Relaxed structures from a DFT study of an O vacancy near the interface of SiO2 on Si(001) (model 3)

They can include metastable forms and reference structures, such as a clean host or a free molecule. Learned potentials proposed many of the starting structures, and made any amorphous part.

A periodic cell (H12O137Si266), relaxed in HSE06:
415
Lattice="10.8886 10.8886 0 -10.8886 10.8886 0 0.5359 0.1607 30.0152" pbc="T T T"
O -8.065 8.178 0.161
O 2.815 8.184 0.173
O -2.575 2.704 0.266
O -2.564 13.588 0.267
Si 1.66 7.093 0.622
Si -6.947 9.298 0.64
Si 3.936 9.304 0.641
Si -6.474 14.994 0.642
Si 4.417 14.998 0.642
Si 1.673 17.976 0.618
Si -9.585 12.141 0.687
Si 1.303 12.158 0.729
Si -3.418 7.368 0.797
Si -1.729 9.099 0.762
Si -3.635 12.444 0.783
Si 7.252 12.443 0.788
Si -1.445 14.654 0.844
Si -3.417 18.265 0.791
Si -1.719 19.992 0.75
Si -1.453 3.76 0.853
Si 2.831 5.407 1.86
Si 2.838 16.298 1.867
Si -2.555 5.508 1.998
Si -5.3 8.2 1.96
Si 0.098 8.203 1.992
Si 5.587 8.202 1.955
Si -8.058 10.905 1.979
Si 2.835 10.908 1.993
Si -2.555 16.4 1.987
Si 0.104 19.089 1.981
Si -2.58 10.841 2.109
Si 8.312 10.838 2.107
Si -5.209 13.649 2.067
Si 5.681 13.652 2.07
Si 0.054 2.579 2.164
Si 0.058 13.496 2.183
Si 1.491 4.067 3.312
Si -6.658 6.761 3.278
Si 4.226 6.76 3.273
Si -6.661 12.267 3.333
Si 4.231 12.271 3.34
Si 1.498 14.971 3.327
Si -3.907 4.159 3.415
Si -1.166 6.785 3.394
Si -9.428 9.562 3.359
Si -4.041 9.564 3.417
Si 1.46 9.563 3.366
Si 6.848 9.564 3.414
Si -3.906 15.05 3.407
Si -1.165 17.675 3.387
Si -1.252 12.156 3.526
Si 9.636 12.15 3.53
Si -8.03 8.152 4.65
Si 0.174 5.42 4.74
Si -5.326 5.47 4.738
Si -2.604 8.167 4.701
Si 2.858 8.15 4.651
Si -8.03 13.623 4.698
Si 2.86 13.626 4.704
Si 0.173 16.319 4.743
Si -5.327 16.358 4.732
Si -2.603 19.055 4.697
Si -2.592 2.736 4.769
Si 0.147 10.849 4.827
Si -5.353 10.93 4.77
Si 5.54 10.93 4.772
Si -2.593 13.628 4.765
Si 0.149 21.732 4.826
Si -1.204 4.077 6.104
Si -3.956 6.827 6.091
Si 1.523 6.809 6.071
Si -6.71 9.521 6.068
Si -1.257 9.499 6.117
Si 4.179 9.522 6.068
Si -9.384 12.265 6.097
Si -3.972 12.284 6.113
Si 1.504 12.268 6.098
Si 6.918 12.283 6.118
Si -6.679 14.985 6.079
Si -1.204 14.967 6.101
Si 4.211 14.986 6.085
Si -3.957 17.715 6.086
Si 1.524 17.702 6.072
Si -1.256 20.385 6.117
Si -2.587 5.446 7.434
Si 0.132 8.147 7.439
Si -5.328 8.191 7.444
Si 5.562 8.191 7.442
Si -8.047 10.888 7.446
Si 2.841 10.889 7.446
Si -2.587 16.334 7.43
Si 0.133 19.034 7.44
Si 0.141 2.719 7.472
Si 2.866 5.46 7.456
Si -2.602 10.904 7.457
Si 8.288 10.902 7.458
Si -5.324 13.641 7.457
Si 0.14 13.611 7.471
Si 5.565 13.642 7.462
Si 2.865 16.35 7.457
Si 1.505 4.088 8.81
Si -1.224 6.794 8.796
Si 4.221 6.828 8.825
Si 1.47 9.533 8.8
Si -3.979 9.558 8.811
Si 6.91 9.556 8.811
Si -6.688 12.269 8.783
Si -1.239 12.258 8.83
Si 4.197 12.271 8.786
Si 9.65 12.256 8.832
Si -3.944 14.99 8.808
Si 1.503 14.979 8.81
Si 6.942 14.992 8.814
Si -1.222 17.679 8.794
Si 4.219 17.717 8.826
Si 1.471 20.418 8.799
Si -2.605 8.162 10.123
Si 8.288 8.16 10.118
Si 0.136 5.439 10.158
Si 2.836 8.195 10.175
Si -5.344 10.942 10.158
Si 0.127 10.89 10.179
Si 5.542 10.941 10.156
Si -8.016 13.622 10.168
Si -2.603 13.63 10.194
Si 2.869 13.627 10.172
Si 8.285 13.63 10.194
Si 0.135 16.324 10.16
Si -5.29 16.352 10.173
Si 5.592 16.354 10.179
Si 2.836 19.082 10.178
Si 0.127 21.771 10.176
Si -1.221 4.107 11.538
Si -3.939 6.831 11.535
Si 1.499 6.785 11.52
Si 6.962 6.825 11.528
Si -1.267 9.508 11.489
Si 9.621 9.505 11.489
Si -6.706 9.602 11.518
Si 4.179 9.603 11.517
Si -9.374 12.25 11.51
Si -4.015 12.299 11.546
Si 1.51 12.262 11.52
Si 6.867 12.301 11.544
Si -6.643 14.986 11.529
Si -1.219 14.991 11.543
Si 4.235 14.992 11.538
Si 1.494 17.674 11.521
Si 0.169 2.727 12.841
Si 0.07 8.107 12.832
Si -5.329 8.237 12.821
Si 5.569 8.232 12.802
Si -2.675 10.855 12.806
Si 8.208 10.854 12.799
Si 0.068 18.992 12.835
Si -2.578 5.47 12.915
Si 2.912 5.46 12.888
Si -8.042 10.936 12.946
Si 2.842 10.943 12.945
Si 0.165 13.623 12.866
Si -2.568 16.356 12.919
Si 2.897 16.354 12.901
Si -5.332 13.675 12.986
Si 5.549 13.677 12.987
Si 9.592 12.23 14.037
Si 1.433 9.455 14.13
Si -1.287 12.215 14.059
Si 1.428 20.345 14.129
Si 1.562 4.063 14.215
Si 4.283 6.901 14.198
Si -4.012 9.542 14.247
Si 6.868 9.541 14.235
Si 1.541 14.981 14.249
Si 4.249 17.807 14.216
Si -1.235 6.809 14.319
Si -3.924 15.061 14.333
Si 6.948 15.071 14.332
Si -1.234 17.7 14.331
Si -6.697 12.313 14.379
Si 4.178 12.322 14.383
Si -0.009 10.769 15.386
Si 10.872 10.79 15.356
Si 2.821 8.187 15.516
Si -2.506 13.58 15.511
Si 8.369 13.585 15.497
Si 0.213 5.406 15.563
Si -5.151 5.78 15.649
Si -2.648 8.203 15.635
Si 8.236 8.212 15.625
Si 0.208 16.331 15.629
Si 2.791 19.093 15.556
Si 5.77 5.772 15.65
Si -5.306 10.924 15.672
Si 5.565 10.915 15.659
Si 3.033 2.986 15.76
Si 3.017 13.888 15.77
O 1.048 0.908 16.09
O 1.042 11.791 16.116
Si -0.792 3.671 16.746
Si -0.792 14.564 16.773
Si 4.218 4.644 16.864
Si 1.787 6.571 16.869
Si 4.017 9.63 16.894
Si -6.878 9.661 16.895
Si -1.503 9.768 16.89
Si 9.38 9.793 16.852
Si -3.618 12.068 16.909
Si 7.25 12.065 16.88
Si 4.181 15.557 16.874
Si 1.76 17.514 16.978
Si 0.8 2.036 17.225
O 2.317 2.626 17.245
Si -3.994 7.138 17.249
Si 0.8 12.921 17.25
Si 6.93 7.132 17.26
O 2.315 13.514 17.26
O 3.008 5.621 17.409
O -2.547 10.928 17.416
O 8.33 10.939 17.393
O 2.987 16.536 17.452
H -7.777 10.6 17.62
H 3.104 10.556 17.618
H -1.209 4.06 18.104
O -5.86 14.93 18.14
H -1.216 14.949 18.132
O 4.993 14.932 18.137
O 1.055 7.217 18.17
O -0.91 9 18.212
O -4.118 12.933 18.198
O 6.723 12.916 18.166
O -0.888 19.922 18.158
O 1.086 18.164 18.326
Si -5.524 8.537 18.388
Si 5.383 8.514 18.389
O 0.26 1.271 18.539
O 0.278 12.146 18.569
O -3.355 4.461 18.898
O -1.343 6.444 18.922
Si -0.285 7.681 18.925
Si -4.565 14.327 18.883
Si 6.285 14.307 18.859
O -3.325 15.381 18.934
Si -0.272 18.699 19.049
Si -2.915 6.023 19.112
O -1.317 17.426 19.057
Si -2.884 16.945 19.166
O -4.894 9.794 19.257
O 6.003 9.777 19.255
O -6.148 7.516 19.523
O 4.771 7.488 19.527
Si 0.021 1.139 20.125
Si 0 12.11 20.153
O 0.144 8.115 20.421
O -5.041 14.012 20.377
O 5.812 13.986 20.351
O -1.586 12.026 20.519
O 9.329 11.98 20.529
O 0.649 21.484 20.576
O -3.165 6.318 20.702
Si -5.242 10.37 20.735
Si 5.641 10.357 20.728
O 0.684 10.752 20.73
O 4.664 11.638 20.726
O 0.624 13.462 20.744
O 0.703 2.437 20.771
O -6.197 11.665 20.751
O -3.186 17.217 20.751
O -7.616 13.815 21.033
O 3.228 13.784 20.992
Si -0.051 20.068 21.015
Si -6.337 7.645 21.132
Si 4.543 7.628 21.131
Si -6.147 13.211 21.229
Si 4.701 13.186 21.195
Si 0.046 9.412 21.38
O 9.277 9.51 21.386
O -3.856 10.819 21.405
O 7.018 10.84 21.402
O 1.564 4.864 21.459
O 3.025 7.175 21.452
O -6.02 9.186 21.534
O 4.87 9.17 21.528
O 1.595 15.789 21.49
O 3.051 18.061 21.499
Si 1.799 3.248 21.621
Si 8.605 10.972 21.584
Si -2.302 11.093 21.646
Si 1.781 14.166 21.608
O -1.529 9.675 21.659
O -5.345 6.696 21.969
O 5.513 6.683 22.004
Si -3.863 6.096 22.151
Si -3.883 16.999 22.199
Si 2.314 6.01 22.322
Si 2.394 16.876 22.382
O 0.682 19.645 22.389
O -3.921 4.535 22.586
O 5.208 13.362 22.721
O -3.911 15.442 22.662
O 0.804 9.134 22.769
O -5.639 13.375 22.757
O 1.596 2.732 23.133
O 3.469 5.221 23.133
O 8.86 11.528 23.075
O -2.147 11.809 23.076
O 1.577 13.614 23.107
O 3.562 16.036 23.117
O -3.137 6.917 23.344
O 1.33 6.665 23.415
O -3.159 17.84 23.381
Si 6.243 14.312 23.525
O 1.463 17.499 23.544
Si -4.677 14.363 23.607
H 2.031 14.029 23.844
Si 0.677 18.888 23.811
H 2.006 3.199 23.865
Si 0.676 8.041 23.947
O 7.32 13.354 24.239
O -0.859 7.751 24.271
O -0.816 18.557 24.267
Si 8.161 11.992 24.449
Si -2.793 12.075 24.521
O -3.664 13.435 24.453
Si 3.922 5.092 24.664
Si -2.294 7.2 24.694
O 5.402 15.102 24.666
O -5.567 15.192 24.673
Si 4.007 15.907 24.657
Si -2.273 18.084 24.713
O -3.706 10.792 24.952
O 7.195 10.784 24.964
O 1.38 19.749 24.973
O 2.737 4.21 25.338
O 4.078 6.544 25.335
O 1.386 8.59 25.27
O 2.803 15.052 25.337
O 4.18 17.376 25.284
O -2.138 5.805 25.515
O -1.559 12.31 25.535
O 9.356 12.314 25.485
O -2.154 16.685 25.535
O -2.958 8.339 25.646
O 8.009 8.362 25.672
O 5.48 8.782 25.741
O -5.466 8.819 25.757
Si -4.014 9.535 25.937
Si 6.913 9.527 25.948
H -8 10.639 25.898
H 2.838 10.576 25.853
O 0.757 2.694 26.189
O 0.776 13.564 26.164
Si -8.774 9.458 26.29
Si -6.369 7.619 26.388
Si 4.565 7.628 26.432
Si 2.159 9.41 26.428
Si -0.738 2.221 26.633
Si 2.035 3.566 26.641
Si -0.713 13.105 26.648
Si 2.057 14.431 26.628
O 3.133 19.196 26.872
O -1.559 3.587 26.977
Si -1.928 5.172 26.989
O 3.267 8.377 27.047
O -1.51 14.48 26.994
Si -1.899 16.057 27.004
O -3.959 10.156 27.44
O -7.759 13.509 27.353
O 3.124 13.477 27.37
O -5.56 15.009 27.436
O 5.281 15.03 27.431
O 1.023 20.797 27.412
O 5.408 6.798 27.548
O 1.106 9.927 27.548
O 6.932 10.15 27.451
O 1.63 4.775 27.619
O -5.561 6.824 27.563
O 1.643 15.647 27.595
O -0.717 5.995 27.712
O -0.683 16.896 27.7
O -3.313 5.379 27.793
O 10.336 12.048 27.85
O -5.518 12.308 27.761
O 5.391 12.323 27.762
O -3.263 16.235 27.845
O -0.51 12.053 27.87
Si -6.306 13.691 28.028
Si 4.579 13.691 28.034
Si -4.845 16.307 28.115
Si 5.998 16.333 28.101
Si 11.046 10.735 28.506
Si -4.731 11.097 28.507
Si 6.159 11.1 28.511
Si 0.569 5.515 28.581
Si 0.161 10.747 28.573
Si 0.595 16.393 28.567
O -0.942 9.732 29.202
O 9.965 9.732 29.193
O 1.365 6.713 29.317
O -5.781 10.17 29.321
O 5.098 10.184 29.323
O 1.397 17.581 29.31
H -3.167 7.275 29.382
H -3.169 18.177 29.377
O -3.676 11.803 29.499
O 7.214 11.794 29.508
O 0.015 4.441 29.64
O -6.462 13.997 29.61
O 4.428 13.995 29.616
O 0.025 15.324 29.626
O -5.103 16.226 29.718
O 5.776 16.233 29.709
H 2.396 2.41 29.789
O -9.821 11.209 29.753
H 2.391 13.268 29.778
O 0.994 11.221 29.87
